Relaxed structures: Fd-3m C(100) on I4/mmm BaO2(001)

9 cells of C(100) on 4 of BaO2(001), with [01-1] along [100]; the film is strained by +0.4% and +0.4% in the plane and −0.1% along its normal. The learned potential PET-MAD placed the film on the substrate, for up to three pairs of terminations. DFT then relaxed up to 6 Å on each side of the interface, with the rest of the substrate held and the rest of the film rigid, and the same atoms of each slab alone.

The interface (Ba24C144H18O48), relaxed in r2SCAN+rVV10:
234
Lattice="7.5807 0 0 0 7.5807 0 0 0 50.4" pbc="T T F"
O 3.787 3.781 7.691
O 7.577 3.781 7.691
O 3.787 7.572 7.691
O 7.577 7.572 7.691
Ba 1.89 1.881 8.45
Ba 5.68 1.881 8.45
Ba 1.89 5.672 8.45
Ba 5.68 5.672 8.45
O 3.784 3.783 9.185
O 7.574 3.783 9.185
O 3.784 7.573 9.185
O 7.574 7.573 9.185
O 1.892 1.896 11.088
O 5.683 1.896 11.088
O 1.892 5.687 11.088
O 5.683 5.687 11.088
Ba 3.787 3.784 11.83
Ba 7.577 3.784 11.83
Ba 3.787 7.574 11.83
Ba 7.577 7.574 11.83
O 1.895 1.895 12.567
O 5.686 1.895 12.567
O 1.895 5.686 12.567
O 5.686 5.686 12.567
O 0 0 14.484
O 3.79 0 14.484
O 0 3.79 14.484
O 3.79 3.79 14.484
Ba 1.895 1.895 15.229
Ba 5.686 1.895 15.229
Ba 1.895 5.686 15.229
Ba 5.686 5.686 15.229
O 0 0 15.974
O 3.79 0 15.974
O 0 3.79 15.974
O 3.79 3.79 15.974
O 1.895 1.895 17.89
O 5.686 1.895 17.89
O 1.895 5.686 17.89
O 5.686 5.686 17.89
Ba 0 0 18.635
Ba 3.79 0 18.635
Ba 0 3.79 18.635
Ba 3.79 3.79 18.635
O 1.895 1.895 19.38
O 5.686 1.895 19.38
O 1.895 5.686 19.38
O 5.686 5.686 19.38
O 0 0 21.297
O 3.79 0 21.297
O 0 3.79 21.297
O 3.79 3.79 21.297
Ba 1.883 1.923 22.033
Ba 5.699 1.923 22.031
Ba 1.89 5.69 22.036
Ba 5.692 5.689 22.037
O 0 0.054 22.777
O 3.792 0.076 22.769
O 0.001 3.776 22.785
O 3.791 3.76 22.78
O 1.906 5.732 24.595
O 5.682 5.732 24.599
O 1.809 2.058 24.969
O 5.781 2.061 24.962
Ba 3.796 0.065 25.355
Ba 0.004 0.042 25.453
Ba 3.792 3.91 25.484
Ba 0.007 3.975 25.644
O 1.969 5.88 26.06
O 5.62 5.871 26.065
O 1.93 1.792 26.405
O 5.662 1.801 26.398
C 1.304 3.345 28.197
C 3.829 3.317 28.241
C 6.344 3.344 28.198
C 1.294 0.045 28.445
C 3.826 0.048 28.444
C 6.354 0.043 28.445
C 3.824 6.237 28.449
C 1.294 6.242 28.463
C 6.356 6.239 28.465
C 0.033 3.051 28.975
C 2.564 3.081 28.995
C 5.091 3.081 29.001
C 2.559 0.497 29.138
C 5.091 0.498 29.139
C 0.036 5.763 29.138
C 2.559 5.767 29.128
C 5.088 5.765 29.126
C 0.034 0.492 29.151
C 0.036 1.824 29.947
C 2.558 1.83 29.944
C 5.087 1.829 29.948
C 0.033 4.427 29.93
C 2.566 4.437 29.938
C 5.085 4.437 29.941
C 0.035 6.92 30.185
C 2.563 6.923 30.178
C 5.089 6.921 30.176
C 1.298 4.388 30.844
C 6.351 4.387 30.848
C 1.3 1.844 30.864
C 3.822 1.848 30.861
C 6.351 1.844 30.86
C 3.825 4.399 30.852
C 1.3 6.918 31.006
C 3.826 6.918 31.003
C 6.351 6.916 31.006
C 1.298 0.609 31.823
C 3.824 0.61 31.82
C 6.351 0.609 31.821
C 1.297 3.12 31.761
C 3.824 3.124 31.761
C 6.352 3.117 31.761
C 1.298 5.639 31.811
C 3.824 5.644 31.817
C 6.352 5.638 31.813
C 0.034 0.598 32.688
C 2.561 0.598 32.688
C 5.088 0.598 32.688
C 0.034 3.125 32.688
C 2.561 3.125 32.688
C 5.088 3.125 32.688
C 0.034 5.652 32.688
C 2.561 5.652 32.688
C 5.088 5.652 32.688
C 0.034 1.861 33.578
C 2.561 1.861 33.578
C 5.088 1.861 33.578
C 0.034 4.388 33.578
C 2.561 4.388 33.578
C 5.088 4.388 33.578
C 0.034 6.915 33.578
C 2.561 6.915 33.578
C 5.088 6.915 33.578
C 1.298 1.861 34.467
C 3.825 1.861 34.467
C 6.351 1.861 34.467
C 1.298 4.388 34.467
C 3.825 4.388 34.467
C 6.351 4.388 34.467
C 1.298 6.915 34.467
C 3.825 6.915 34.467
C 6.351 6.915 34.467
C 1.298 0.598 35.356
C 3.825 0.598 35.356
C 6.351 0.598 35.356
C 1.298 3.125 35.356
C 3.825 3.125 35.356
C 6.351 3.125 35.356
C 1.298 5.652 35.356
C 3.825 5.652 35.356
C 6.351 5.652 35.356
C 0.034 0.598 36.245
C 2.561 0.598 36.245
C 5.088 0.598 36.245
C 0.034 3.125 36.245
C 2.561 3.125 36.245
C 5.088 3.125 36.245
C 0.034 5.652 36.245
C 2.561 5.652 36.245
C 5.088 5.652 36.245
C 0.034 1.861 37.135
C 2.561 1.861 37.135
C 5.088 1.861 37.135
C 0.034 4.388 37.135
C 2.561 4.388 37.135
C 5.088 4.388 37.135
C 0.034 6.915 37.135
C 2.561 6.915 37.135
C 5.088 6.915 37.135
C 1.298 1.861 38.019
C 3.825 1.861 38.019
C 6.351 1.861 38.019
C 1.298 4.387 38.019
C 3.825 4.387 38.019
C 6.351 4.387 38.019
C 1.298 6.914 38.019
C 3.825 6.914 38.019
C 6.351 6.914 38.019
C 1.298 0.597 38.907
C 3.825 0.597 38.907
C 6.352 0.597 38.907
C 1.298 3.124 38.907
C 3.825 3.124 38.907
C 6.352 3.124 38.907
C 1.298 5.651 38.907
C 3.825 5.651 38.907
C 6.352 5.651 38.907
C 0.035 0.595 39.789
C 2.562 0.595 39.789
C 5.089 0.595 39.789
C 0.035 3.122 39.789
C 2.562 3.122 39.789
C 5.089 3.122 39.789
C 0.035 5.649 39.789
C 2.562 5.649 39.789
C 5.089 5.649 39.789
C 0.036 1.856 40.688
C 2.562 1.856 40.688
C 5.089 1.856 40.688
C 0.036 4.383 40.688
C 2.562 4.383 40.688
C 5.089 4.383 40.688
C 0.036 6.91 40.688
C 2.562 6.91 40.688
C 5.089 6.91 40.688
C 1.299 2.01 41.521
C 3.826 2.01 41.521
C 6.353 2.01 41.521
C 1.299 4.537 41.521
C 3.826 4.537 41.521
C 6.353 4.537 41.521
C 1.299 7.064 41.521
C 3.826 7.064 41.521
C 6.353 7.064 41.521
H 1.293 0.491 41.77
H 3.82 0.491 41.77
H 6.347 0.491 41.77
H 1.293 3.018 41.77
H 3.82 3.018 41.77
H 6.347 3.018 41.77
H 1.293 5.545 41.77
H 3.82 5.545 41.77
H 6.347 5.545 41.77
H 1.305 1.611 42.536
H 3.832 1.611 42.536
H 6.359 1.611 42.536
H 1.305 4.138 42.536
H 3.832 4.138 42.536
H 6.359 4.138 42.536
H 1.305 6.665 42.536
H 3.832 6.665 42.536
H 6.359 6.665 42.536
